Relaxed structures: I41/amd YSi2(001) on Fm-3m NaCl(100)

1 cell of YSi2(001) on 1 of NaCl(100), with [100] along [011]; the film is strained by −0.7% and −0.7% in the plane and +1.1% along its normal. The learned potential PET-MAD placed the film on the substrate, for up to three pairs of terminations. DFT then relaxed up to 6 Å on each side of the interface, with the rest of the substrate held and the rest of the film rigid, and the same atoms of each slab alone.

The interface (7 Cl, 7 Na, 8 Si and 4 Y atoms), relaxed in r2SCAN+rVV10:
26
Lattice="3.9255 0 0 0 3.9255 0 0 0 46.08" pbc="T T F"
Cl 1.966 1.96 6.734
Na 0.003 3.925 6.84
Na 1.974 1.968 9.548
Cl 0.003 3.925 9.579
Na 0 0 12.347
Cl 1.963 1.963 12.347
Cl 0 0 15.122
Na 1.963 1.963 15.122
Na 0 0 17.898
Cl 1.963 1.963 17.898
Cl 0.001 0.001 20.658
Na 1.964 1.964 20.693
Na 0.003 0 23.368
Cl 1.966 1.963 23.511
Si 0.014 3.922 26.395
Y 1.977 1.959 27.346
Si 0.014 3.922 28.648
Si 1.977 3.921 29.928
Y 0.015 1.958 31.152
Si 1.977 3.921 32.258
Si 1.982 1.96 33.537
Y 0.018 3.923 34.656
Si 1.978 1.96 35.855
Si 0.015 1.96 37.12
Y 1.976 3.92 38.308
Si 0.01 1.956 39.412

The strained slab of I41/amd YSi2(001) alone (8 Si and 4 Y atoms), relaxed in r2SCAN+rVV10:
12
Lattice="3.9255 0 0 0 3.9255 0 0 0 26.88" pbc="T T F"
Si 0.014 3.916 6.905
Y 1.978 1.954 8.006
Si 0.016 3.916 9.176
Si 1.979 3.918 10.472
Y 0.018 1.956 11.685
Si 1.981 3.919 12.795
Si 1.986 1.958 14.074
Y 0.022 3.921 15.194
Si 1.982 1.958 16.392
Si 0.019 1.958 17.657
Y 1.98 3.919 18.846
Si 0.014 1.954 19.949
